Relaxed structures from a DFT study of an adlayer of Me-amd on Si-terminated IrSi(011) (axes b < a < c)

They can include metastable forms and reference structures, such as a clean host or a free molecule. Learned potentials proposed many of the starting structures, and made any amorphous part.

A slab (C16H36Ir48N8Si48), relaxed in rev-vdW-DF2 with the first 48 atoms held:
156
Lattice="13.176 0 0 -5.5698 11.9409 0 0 0 27.5" pbc="T T F"
Si 6.923 2.416 6
Si -0.296 2.818 6
Si 2.237 5.401 6
Si 8.194 5.803 6
Si -2.449 8.386 6
Si 3.507 8.788 6
Si 6.04 11.371 6
Si -1.179 11.774 6
Ir 0.398 0.6 6.788
Ir 4.62 2.107 6.788
Ir 8.888 3.585 6.788
Ir -0.066 5.092 6.788
Ir 4.201 6.571 6.788
Ir 8.423 8.078 6.788
Ir -0.485 9.556 6.788
Ir 3.737 11.063 6.788
Ir 6.696 0.194 7.05
Ir 10.963 1.672 7.05
Ir 2.009 3.179 7.05
Ir 6.277 4.657 7.05
Ir -2.677 6.164 7.05
Ir 1.59 7.643 7.05
Ir 5.812 9.15 7.05
Ir -3.096 10.628 7.05
Si 2.703 0.961 7.837
Si 8.66 1.364 7.837
Si 11.193 3.947 7.837
Si 3.973 4.349 7.837
Si 6.506 6.932 7.837
Si -0.713 7.334 7.837
Si 1.82 9.917 7.837
Si 7.777 10.319 7.837
Si 12.434 0.724 8.916
Si 5.215 1.126 8.916
Si 7.747 3.709 8.916
Si 0.528 4.111 8.916
Si 3.061 6.694 8.916
Si 9.018 7.096 8.916
Si -1.625 9.68 8.916
Si 4.331 10.082 8.916
Ir 10.131 0.415 9.704
Ir 1.222 1.894 9.704
Ir 5.444 3.401 9.704
Ir 9.712 4.879 9.704
Ir 0.758 6.386 9.704
Ir 5.025 7.864 9.704
Ir -3.929 9.371 9.704
Ir 0.339 10.849 9.704
Ir 3.334 0.006 9.868
Ir 7.492 1.466 9.91
Ir -1.352 2.991 9.868
Ir 2.805 4.451 9.91
Ir 7.138 5.977 9.868
Ir -1.881 7.436 9.91
Ir 2.451 8.962 9.868
Ir 6.608 10.421 9.91
Si 9.512 2.648 10.605
Si 4.825 5.633 10.605
Si 0.139 8.619 10.605
Si -4.548 11.604 10.605
Si 3.467 2.257 10.806
Si -1.22 5.243 10.806
Si 7.27 8.228 10.806
Si 2.584 11.213 10.806
Si 0.153 2.103 11.921
Si 6.05 2.382 11.927
Si 8.643 5.088 11.921
Si 1.363 5.368 11.926
Si 3.956 8.073 11.921
Si -3.323 8.353 11.927
Si -0.73 11.058 11.921
Si 5.166 11.338 11.927
Ir 10.977 1.78 12.332
Ir 6.29 4.765 12.332
Ir 1.604 7.75 12.332
Ir -3.083 10.735 12.332
Ir 8.311 2.775 12.58
Ir 3.625 5.76 12.58
Ir -1.062 8.745 12.58
Ir 7.428 11.73 12.58
Ir 6.83 0.183 12.722
Ir 2.143 3.169 12.722
Ir -2.543 6.154 12.722
Ir 5.946 9.139 12.722
Ir 4.171 1.295 12.858
Ir -0.515 4.28 12.858
Ir 7.974 7.265 12.858
Ir 3.288 10.251 12.858
Si 9.125 0.721 13.538
Si 1.808 0.801 13.519
Si 4.439 3.707 13.538
Si 10.297 3.786 13.519
Si -0.248 6.692 13.538
Si 5.611 6.771 13.519
Si 8.242 9.677 13.537
Si 0.924 9.756 13.519
N 1.492 0.431 15.334
N 9.627 1.042 15.323
N 9.984 3.416 15.335
N 4.94 4.027 15.323
N 5.296 6.402 15.335
N 0.258 7.012 15.322
N 0.61 9.387 15.334
N -4.43 9.997 15.322
H 4.785 1.952 15.449
H 0.111 4.936 15.446
H 8.599 7.921 15.447
H 3.902 10.907 15.449
H 1.247 2.497 15.462
H 9.746 5.483 15.463
H 5.058 8.468 15.463
H 0.366 11.453 15.463
C 9.901 2.213 15.942
C 5.214 5.198 15.942
C 0.531 8.183 15.941
C -4.158 11.168 15.941
C 5.121 2.785 16.088
C 0.445 5.769 16.086
C 8.932 8.755 16.086
C 4.239 11.741 16.088
C 1.397 1.651 16.153
C 9.895 4.636 16.154
C 5.206 7.621 16.153
C 0.517 10.606 16.153
H 6.186 2.608 16.322
H 1.511 5.596 16.317
H -3.178 8.581 16.319
H 5.304 11.563 16.322
H 2.318 1.855 16.724
H 10.818 4.837 16.724
H 6.128 7.823 16.724
H 1.439 10.81 16.724
H 0.54 1.605 16.844
H 9.038 4.594 16.846
H 4.349 7.579 16.845
H -0.34 10.561 16.845
H 4.536 2.776 17.023
H -0.138 5.757 17.021
H 8.348 8.743 17.021
H 3.654 11.732 17.023
C 10.166 2.147 17.429
C 5.478 5.133 17.429
C 0.797 8.117 17.428
C -3.893 11.103 17.428
H 10.949 1.403 17.636
H 6.262 4.389 17.636
H 1.585 7.377 17.633
H -3.106 10.363 17.635
H 2.005 0.123 17.831
H 10.498 3.106 17.831
H 5.81 6.092 17.831
H 1.126 9.078 17.83
H 9.269 1.83 17.986
H 4.581 4.816 17.985
H -0.098 7.796 17.986
H -4.789 10.782 17.985

A slab (C16H36Ir48N8Si48), relaxed in rev-vdW-DF2 with the first 48 atoms held:
156
Lattice="13.176 0 0 -5.5698 11.9409 0 0 0 27.5" pbc="T T F"
Si 6.923 2.416 6
Si -0.296 2.818 6
Si 2.237 5.401 6
Si 8.194 5.803 6
Si -2.449 8.386 6
Si 3.507 8.788 6
Si 6.04 11.371 6
Si -1.179 11.774 6
Ir 0.398 0.6 6.788
Ir 4.62 2.107 6.788
Ir 8.888 3.585 6.788
Ir -0.066 5.092 6.788
Ir 4.201 6.571 6.788
Ir 8.423 8.078 6.788
Ir -0.485 9.556 6.788
Ir 3.737 11.063 6.788
Ir 6.696 0.194 7.05
Ir 10.963 1.672 7.05
Ir 2.009 3.179 7.05
Ir 6.277 4.657 7.05
Ir -2.677 6.164 7.05
Ir 1.59 7.643 7.05
Ir 5.812 9.15 7.05
Ir -3.096 10.628 7.05
Si 2.703 0.961 7.837
Si 8.66 1.364 7.837
Si 11.193 3.947 7.837
Si 3.973 4.349 7.837
Si 6.506 6.932 7.837
Si -0.713 7.334 7.837
Si 1.82 9.917 7.837
Si 7.777 10.319 7.837
Si 12.434 0.724 8.916
Si 5.215 1.126 8.916
Si 7.747 3.709 8.916
Si 0.528 4.111 8.916
Si 3.061 6.694 8.916
Si 9.018 7.096 8.916
Si -1.625 9.68 8.916
Si 4.331 10.082 8.916
Ir 10.131 0.415 9.704
Ir 1.222 1.894 9.704
Ir 5.444 3.401 9.704
Ir 9.712 4.879 9.704
Ir 0.758 6.386 9.704
Ir 5.025 7.864 9.704
Ir -3.929 9.371 9.704
Ir 0.339 10.849 9.704
Ir 3.334 0.006 9.868
Ir 7.492 1.466 9.909
Ir -1.352 2.992 9.869
Ir 2.805 4.45 9.909
Ir 7.138 5.977 9.868
Ir -1.882 7.436 9.91
Ir 2.451 8.961 9.867
Ir 6.608 10.421 9.91
Si 9.511 2.649 10.606
Si 4.826 5.633 10.604
Si 0.138 8.619 10.605
Si -4.547 11.604 10.605
Si 3.467 2.257 10.806
Si -1.222 5.243 10.808
Si 7.271 8.228 10.807
Si 2.583 11.213 10.805
Si 0.15 2.106 11.921
Si 6.047 2.386 11.926
Si 8.643 5.091 11.922
Si 1.36 5.37 11.924
Si 3.956 8.074 11.92
Si -3.325 8.355 11.928
Si -0.732 11.061 11.921
Si 5.164 11.341 11.926
Ir 10.975 1.782 12.334
Ir 6.29 4.768 12.334
Ir 1.604 7.753 12.33
Ir -3.082 10.738 12.334
Ir 8.309 2.777 12.579
Ir 3.622 5.761 12.576
Ir -1.062 8.747 12.581
Ir 7.426 11.732 12.578
Ir 6.827 0.187 12.72
Ir 2.139 3.171 12.718
Ir -2.548 6.156 12.728
Ir 5.943 9.141 12.718
Ir 4.169 1.299 12.86
Ir -0.518 4.286 12.86
Ir 7.972 7.27 12.863
Ir 3.284 10.251 12.856
Si 9.122 0.722 13.535
Si 1.803 0.806 13.519
Si 4.435 3.71 13.537
Si 10.294 3.786 13.522
Si -0.249 6.694 13.54
Si 5.606 6.775 13.519
Si 8.239 9.68 13.538
Si 0.922 9.761 13.52
N 1.47 0.454 15.339
N 9.617 1.037 15.322
H 5.312 1.994 15.34
N 9.973 3.411 15.335
N 4.933 4.045 15.314
H 0.697 4.975 15.304
N 5.271 6.423 15.338
N 0.287 7.021 15.308
H 9.163 7.975 15.335
N 0.61 9.4 15.34
N -4.434 10.017 15.313
H 3.88 10.903 15.447
H 1.683 2.521 15.496
H 9.7 5.472 15.468
H 5.47 8.492 15.492
H 0.797 11.469 15.503
C 9.892 2.207 15.941
C 5.097 5.23 15.946
C 0.459 8.203 15.945
C -4.277 11.203 15.946
C 0.595 5.785 16.046
C 5.198 2.811 16.072
C 9.021 8.785 16.07
C 4.211 11.735 16.091
C 1.433 1.674 16.157
C 9.869 4.628 16.156
C 5.235 7.643 16.155
C 0.585 10.615 16.167
H 5.271 11.551 16.341
H 0.423 1.855 16.565
H 6.134 2.885 16.649
H 1.548 5.868 16.592
H 4.229 7.815 16.577
H -0.412 10.775 16.614
H 4.368 2.541 16.748
H 10.792 4.845 16.72
H -0.207 5.496 16.749
H 8.187 8.494 16.732
H -3.23 8.876 16.661
H 9.019 4.569 16.855
H 2.158 1.648 16.986
H 5.971 7.623 16.976
H 1.342 10.597 16.968
H 3.611 11.731 17.015
C 10.157 2.142 17.428
C 5.092 5.231 17.458
C 0.496 8.193 17.456
C -4.294 11.202 17.458
H 10.924 1.382 17.638
H 0.615 0.057 17.831
H 10.511 3.096 17.825
H 4.437 6.027 17.837
H 1.512 8.408 17.831
H 4.74 4.281 17.867
H 6.102 5.426 17.859
H 0.175 7.234 17.869
H -0.164 8.974 17.858
H -4.649 10.252 17.863
H -3.29 11.401 17.871
H 9.254 1.848 17.989

A slab (C16H36Ir48N8Si48), relaxed in rev-vdW-DF2 with the first 48 atoms held:
156
Lattice="13.176 0 0 -5.5698 11.9409 0 0 0 27.5" pbc="T T F"
Si 6.923 2.416 6
Si -0.296 2.818 6
Si 2.237 5.401 6
Si 8.194 5.803 6
Si -2.449 8.386 6
Si 3.507 8.788 6
Si 6.04 11.371 6
Si -1.179 11.774 6
Ir 0.398 0.6 6.788
Ir 4.62 2.107 6.788
Ir 8.888 3.585 6.788
Ir -0.066 5.092 6.788
Ir 4.201 6.571 6.788
Ir 8.423 8.078 6.788
Ir -0.485 9.556 6.788
Ir 3.737 11.063 6.788
Ir 6.696 0.194 7.05
Ir 10.963 1.672 7.05
Ir 2.009 3.179 7.05
Ir 6.277 4.657 7.05
Ir -2.677 6.164 7.05
Ir 1.59 7.643 7.05
Ir 5.812 9.15 7.05
Ir -3.096 10.628 7.05
Si 2.703 0.961 7.837
Si 8.66 1.364 7.837
Si 11.193 3.947 7.837
Si 3.973 4.349 7.837
Si 6.506 6.932 7.837
Si -0.713 7.334 7.837
Si 1.82 9.917 7.837
Si 7.777 10.319 7.837
Si 12.434 0.724 8.916
Si 5.215 1.126 8.916
Si 7.747 3.709 8.916
Si 0.528 4.111 8.916
Si 3.061 6.694 8.916
Si 9.018 7.096 8.916
Si -1.625 9.68 8.916
Si 4.331 10.082 8.916
Ir 10.131 0.415 9.704
Ir 1.222 1.894 9.704
Ir 5.444 3.401 9.704
Ir 9.712 4.879 9.704
Ir 0.758 6.386 9.704
Ir 5.025 7.864 9.704
Ir -3.929 9.371 9.704
Ir 0.339 10.849 9.704
Ir 3.334 0.006 9.868
Ir 7.492 1.466 9.909
Ir -1.352 2.993 9.87
Ir 2.805 4.45 9.909
Ir 7.138 5.977 9.868
Ir -1.881 7.436 9.91
Ir 2.451 8.961 9.866
Ir 6.608 10.421 9.91
Si 9.513 2.648 10.605
Si 4.826 5.633 10.605
Si 0.139 8.619 10.605
Si -4.548 11.604 10.606
Si 3.467 2.257 10.806
Si -1.22 5.243 10.808
Si 7.27 8.228 10.806
Si 2.585 11.212 10.805
Si 0.153 2.105 11.922
Si 6.049 2.384 11.925
Si 8.643 5.089 11.921
Si 1.363 5.369 11.924
Si 3.958 8.073 11.921
Si -3.322 8.353 11.927
Si -0.731 11.058 11.921
Si 5.167 11.339 11.927
Ir 10.976 1.781 12.334
Ir 6.29 4.766 12.331
Ir 1.606 7.752 12.33
Ir -3.083 10.735 12.332
Ir 8.31 2.776 12.579
Ir 3.624 5.76 12.579
Ir -1.06 8.744 12.581
Ir 7.428 11.732 12.581
Ir 6.83 0.184 12.716
Ir 2.143 3.169 12.723
Ir -2.544 6.154 12.724
Ir 5.946 9.14 12.722
Ir 4.171 1.296 12.856
Ir -0.514 4.284 12.862
Ir 7.974 7.267 12.858
Ir 3.288 10.25 12.857
Si 9.125 0.722 13.536
Si 1.808 0.801 13.52
Si 4.439 3.707 13.537
Si 10.296 3.785 13.521
Si -0.246 6.693 13.541
Si 5.611 6.771 13.519
Si 8.242 9.677 13.537
Si 0.924 9.761 13.517
N 1.498 0.428 15.337
N 9.607 1.043 15.326
N 9.984 3.416 15.336
N 4.949 4.025 15.32
H 0.747 4.987 15.294
N 5.291 6.401 15.334
N 0.299 7.025 15.306
N 0.607 9.405 15.337
N -4.432 9.994 15.323
H 4.827 1.946 15.438
H 8.579 7.92 15.449
H 1.256 2.492 15.469
H 9.77 5.485 15.467
H 5.037 8.466 15.458
H 3.844 10.913 15.459
H 0.773 11.477 15.495
C 9.891 2.213 15.944
C 5.214 5.198 15.94
C 0.465 8.207 15.943
C -4.155 11.165 15.942
C 0.631 5.792 16.04
C 5.146 2.783 16.082
C 8.919 8.752 16.089
C 4.186 11.743 16.1
C 1.41 1.645 16.158
C 9.91 4.636 16.156
C 5.187 7.621 16.15
C 0.572 10.621 16.161
H 6.213 2.623 16.32
H -3.194 8.568 16.323
H 5.244 11.548 16.351
H 1.584 5.891 16.584
H -0.425 10.773 16.612
H 2.336 1.848 16.724
H 10.837 4.826 16.724
H -0.165 5.486 16.743
H 6.106 7.83 16.726
H 4.327 7.572 16.838
H 0.558 1.6 16.855
H 9.056 4.602 16.851
H 4.558 2.762 17.013
H 8.333 8.746 17.022
H 1.331 10.613 16.96
H 3.585 11.749 17.024
C 10.155 2.146 17.431
C 5.477 5.133 17.428
C -3.89 11.098 17.429
C 0.507 8.197 17.454
H 10.928 1.391 17.638
H 6.274 4.403 17.634
H -3.118 10.344 17.639
H 2.026 0.113 17.829
H 10.502 3.1 17.831
H 5.79 6.097 17.834
H 1.522 8.42 17.826
H 0.194 7.236 17.867
H -0.158 8.973 17.858
H 9.254 1.843 17.989
H 4.584 4.798 17.981
H -4.792 10.796 17.988

A slab (C16H36Ir48N8Si48), relaxed in rev-vdW-DF2 with the first 48 atoms held:
156
Lattice="13.176 0 0 -5.5698 11.9409 0 0 0 27.5" pbc="T T F"
Si 6.923 2.416 6
Si -0.296 2.818 6
Si 2.237 5.401 6
Si 8.194 5.803 6
Si -2.449 8.386 6
Si 3.507 8.788 6
Si 6.04 11.371 6
Si -1.179 11.774 6
Ir 0.398 0.6 6.788
Ir 4.62 2.107 6.788
Ir 8.888 3.585 6.788
Ir -0.066 5.092 6.788
Ir 4.201 6.571 6.788
Ir 8.423 8.078 6.788
Ir -0.485 9.556 6.788
Ir 3.737 11.063 6.788
Ir 6.696 0.194 7.05
Ir 10.963 1.672 7.05
Ir 2.009 3.179 7.05
Ir 6.277 4.657 7.05
Ir -2.677 6.164 7.05
Ir 1.59 7.643 7.05
Ir 5.812 9.15 7.05
Ir -3.096 10.628 7.05
Si 2.703 0.961 7.837
Si 8.66 1.364 7.837
Si 11.193 3.947 7.837
Si 3.973 4.349 7.837
Si 6.506 6.932 7.837
Si -0.713 7.334 7.837
Si 1.82 9.917 7.837
Si 7.777 10.319 7.837
Si 12.434 0.724 8.916
Si 5.215 1.126 8.916
Si 7.747 3.709 8.916
Si 0.528 4.111 8.916
Si 3.061 6.694 8.916
Si 9.018 7.096 8.916
Si -1.625 9.68 8.916
Si 4.331 10.082 8.916
Ir 10.131 0.415 9.704
Ir 1.222 1.894 9.704
Ir 5.444 3.401 9.704
Ir 9.712 4.879 9.704
Ir 0.758 6.386 9.704
Ir 5.025 7.864 9.704
Ir -3.929 9.371 9.704
Ir 0.339 10.849 9.704
Ir 3.335 0.006 9.868
Ir 7.491 1.466 9.91
Ir -1.352 2.991 9.868
Ir 2.805 4.451 9.909
Ir 7.138 5.977 9.868
Ir -1.881 7.436 9.91
Ir 2.451 8.962 9.868
Ir 6.608 10.421 9.909
Si 9.511 2.649 10.606
Si 4.826 5.633 10.605
Si 0.139 8.619 10.606
Si -4.547 11.604 10.605
Si 3.467 2.257 10.807
Si -1.22 5.243 10.806
Si 7.27 8.227 10.807
Si 2.583 11.214 10.806
Si 0.152 2.104 11.921
Si 6.048 2.385 11.926
Si 8.643 5.09 11.921
Si 1.362 5.369 11.926
Si 3.955 8.074 11.921
Si -3.324 8.355 11.926
Si -0.73 11.061 11.921
Si 5.165 11.339 11.926
Ir 10.976 1.781 12.332
Ir 6.292 4.768 12.333
Ir 1.603 7.751 12.332
Ir -3.081 10.738 12.333
Ir 8.31 2.776 12.58
Ir 3.624 5.76 12.579
Ir -1.063 8.746 12.58
Ir 7.427 11.731 12.579
Ir 6.827 0.185 12.725
Ir 2.141 3.17 12.719
Ir -2.546 6.156 12.725
Ir 5.945 9.14 12.719
Ir 4.17 1.298 12.861
Ir -0.518 4.282 12.857
Ir 7.974 7.268 12.861
Ir 3.285 10.252 12.857
Si 9.124 0.721 13.537
Si 1.805 0.805 13.519
Si 4.437 3.709 13.539
Si 10.296 3.786 13.521
Si -0.249 6.692 13.537
Si 5.608 6.775 13.519
Si 8.24 9.68 13.539
Si 0.923 9.757 13.52
N 1.483 0.451 15.339
N 9.63 1.036 15.321
H 5.361 1.997 15.32
N 9.977 3.412 15.335
N 4.955 4.043 15.312
N 5.287 6.421 15.339
N 0.258 7.007 15.321
H 9.163 7.967 15.32
N 0.604 9.383 15.335
N -4.418 10.014 15.312
H 0.113 4.93 15.442
H 3.918 10.9 15.441
H 1.68 2.52 15.496
H 9.708 5.473 15.465
H 5.485 8.49 15.496
H 0.328 11.443 15.465
C 9.899 2.208 15.941
C 5.127 5.226 15.946
C 0.527 8.178 15.94
C -4.246 11.196 15.946
C 5.248 2.808 16.059
C 0.442 5.764 16.084
C 9.051 8.778 16.059
C 4.244 11.734 16.084
C 1.463 1.668 16.162
C 9.871 4.629 16.155
C 5.268 7.638 16.162
C 0.496 10.6 16.154
H 1.507 5.592 16.323
H 5.308 11.563 16.326
H 0.468 1.835 16.61
H 6.193 2.891 16.62
H 4.272 7.807 16.609
H -3.18 8.861 16.619
H 4.433 2.524 16.747
H 10.792 4.844 16.724
H 8.237 8.495 16.748
H 1.418 10.818 16.721
H 9.017 4.572 16.849
H -0.357 10.54 16.85
H 2.22 1.648 16.964
H -0.147 5.751 17.016
H 6.024 7.618 16.964
H 3.653 11.72 17.014
C 10.163 2.142 17.428
C 0.794 8.114 17.428
C 5.157 5.218 17.457
C -4.216 11.189 17.457
H 10.943 1.395 17.637
H 1.572 7.364 17.636
H 10.499 3.101 17.829
H 6.178 5.402 17.836
H 1.134 9.072 17.826
H -3.195 11.375 17.835
H 0.715 0.047 17.857
H 4.805 4.27 17.869
H 4.519 6.019 17.856
H -4.565 10.239 17.87
H 9.264 1.83 17.985
H -0.105 7.805 17.987

A slab (C20H45Ir48N10Si48), relaxed in rev-vdW-DF2 with the first 48 atoms held:
171
Lattice="13.176 0 0 -5.5698 11.9409 0 0 0 27.5" pbc="T T F"
Si 6.923 2.416 6
Si -0.296 2.818 6
Si 2.237 5.401 6
Si 8.194 5.803 6
Si -2.449 8.386 6
Si 3.507 8.788 6
Si 6.04 11.371 6
Si -1.179 11.774 6
Ir 0.398 0.6 6.788
Ir 4.62 2.107 6.788
Ir 8.888 3.585 6.788
Ir -0.066 5.092 6.788
Ir 4.201 6.571 6.788
Ir 8.423 8.078 6.788
Ir -0.485 9.556 6.788
Ir 3.737 11.063 6.788
Ir 6.696 0.194 7.05
Ir 10.963 1.672 7.05
Ir 2.009 3.179 7.05
Ir 6.277 4.657 7.05
Ir -2.677 6.164 7.05
Ir 1.59 7.643 7.05
Ir 5.812 9.15 7.05
Ir -3.096 10.628 7.05
Si 2.703 0.961 7.837
Si 8.66 1.364 7.837
Si 11.193 3.947 7.837
Si 3.973 4.349 7.837
Si 6.506 6.932 7.837
Si -0.713 7.334 7.837
Si 1.82 9.917 7.837
Si 7.777 10.319 7.837
Si 12.434 0.724 8.916
Si 5.215 1.126 8.916
Si 7.747 3.709 8.916
Si 0.528 4.111 8.916
Si 3.061 6.694 8.916
Si 9.018 7.096 8.916
Si -1.625 9.68 8.916
Si 4.331 10.082 8.916
Ir 10.131 0.415 9.704
Ir 1.222 1.894 9.704
Ir 5.444 3.401 9.704
Ir 9.712 4.879 9.704
Ir 0.758 6.386 9.704
Ir 5.025 7.864 9.704
Ir -3.929 9.371 9.704
Ir 0.339 10.849 9.704
Ir 7.492 1.474 9.861
Ir -1.358 2.981 9.855
Ir 2.837 4.524 9.94
Ir 7.11 5.931 9.884
Ir -1.842 7.468 9.941
Ir 6.633 10.463 9.867
Ir 3.333 0.012 9.994
Ir 2.398 8.922 10.012
Si 9.499 2.646 10.593
Si 7.331 8.235 10.612
Si 3.473 2.319 10.674
Si 4.829 5.646 10.736
Si 2.597 11.228 10.729
Si -4.543 11.572 10.697
Si -1.193 5.251 10.759
Si 0.122 8.59 10.848
Si 6.006 2.381 11.825
Si 0.121 2.025 11.876
Si 8.635 4.963 11.891
Si 1.401 5.513 11.926
Si 3.824 8.092 11.911
Si -3.243 8.326 11.943
Si -0.856 10.927 11.9
Si 5.136 11.368 11.875
Ir 10.949 1.776 12.312
Ir 5.904 9.147 12.331
Ir 6.748 0.212 12.489
Ir 6.283 4.745 12.524
Ir 8.254 2.718 12.565
Ir 2.116 3.25 12.576
Ir 7.957 7.151 12.576
Ir -3.219 10.622 12.55
Ir 4.001 1.166 12.678
Ir -0.541 4.19 12.745
Ir -2.563 6.091 12.654
Ir 7.385 11.694 12.675
Ir 3.712 5.861 12.799
Ir 3.224 10.316 12.814
Ir 1.643 7.777 12.931
Ir -1.025 8.736 12.948
Si 4.396 3.61 13.268
Si 9.111 0.696 13.491
Si 1.734 0.813 13.492
Si 10.283 3.751 13.491
Si 5.75 7.036 13.505
Si 7.981 9.404 13.508
Si -0.32 6.437 13.588
Si 0.864 10.074 13.626
N 3.96 2.42 14.553
C 2.51 2.8 14.72
H 3.855 8.516 14.809
N 1.985 7.601 15.024
N 1.739 1.63 15.094
H -0.129 2.676 15.086
N -1.452 8.887 15.106
H 8.89 5.307 15.2
H -2.496 7.086 15.206
H -3.498 8.5 15.153
N 9.693 1.017 15.258
N 9.75 3.4 15.261
N 6.222 7.224 15.314
N 7.559 9.221 15.347
H 4.594 10.925 15.271
H 5.741 1.756 15.389
H 3.089 4.754 15.427
N 0.073 6.339 15.377
N 0.376 10.295 15.376
H 5.864 5.181 15.457
H 1.375 4.38 15.607
C -2.573 8.114 15.593
C 3.129 8.303 15.6
H -4.296 10.822 15.593
H 1.818 11.768 15.608
H -0.17 0.999 15.65
C 0.435 1.915 15.678
C 4.715 1.973 15.719
C 2.376 3.956 15.69
H -1.361 4.876 15.673
C 9.758 2.205 15.894
C 1.144 7.017 15.854
C 6.817 8.266 15.944
C -0.714 9.64 15.885
C 9.138 4.545 15.958
H 2.828 9.267 16.041
C 4.577 11.765 15.983
H 4.251 1.062 16.126
C 5.861 6.055 16.129
C 8.17 10.245 16.204
C 1.132 11.19 16.242
C -0.715 5.518 16.285
H 8.203 4.235 16.448
H 3.624 7.702 16.38
H 5.597 11.91 16.369
H 4.738 2.753 16.504
H 4.856 6.135 16.58
H 7.425 10.944 16.614
H 0.524 2.269 16.721
H 2.554 3.625 16.733
H 9.804 5.011 16.703
H -2.681 8.087 16.69
H 3.915 11.503 16.826
H 0.487 11.905 16.773
H -0.087 4.86 16.908
H 6.596 5.874 16.925
H -1.351 6.124 16.954
H -4.447 9.799 17.041
H 1.725 10.647 17.002
C 1.365 7.067 17.347
C -1.022 9.883 17.345
C 9.877 2.185 17.399
C 6.628 8.373 17.443
H -1.425 10.902 17.472
H 1.82 8.018 17.648
H 10.828 1.708 17.69
H 2.039 6.256 17.672
H -1.764 9.185 17.742
H 6.452 9.417 17.732
H 9.87 3.193 17.821
H 5.773 7.78 17.78
H 9.067 1.599 17.864
H 0.421 6.952 17.89
H 7.521 8.031 17.996
H -0.118 9.809 17.963
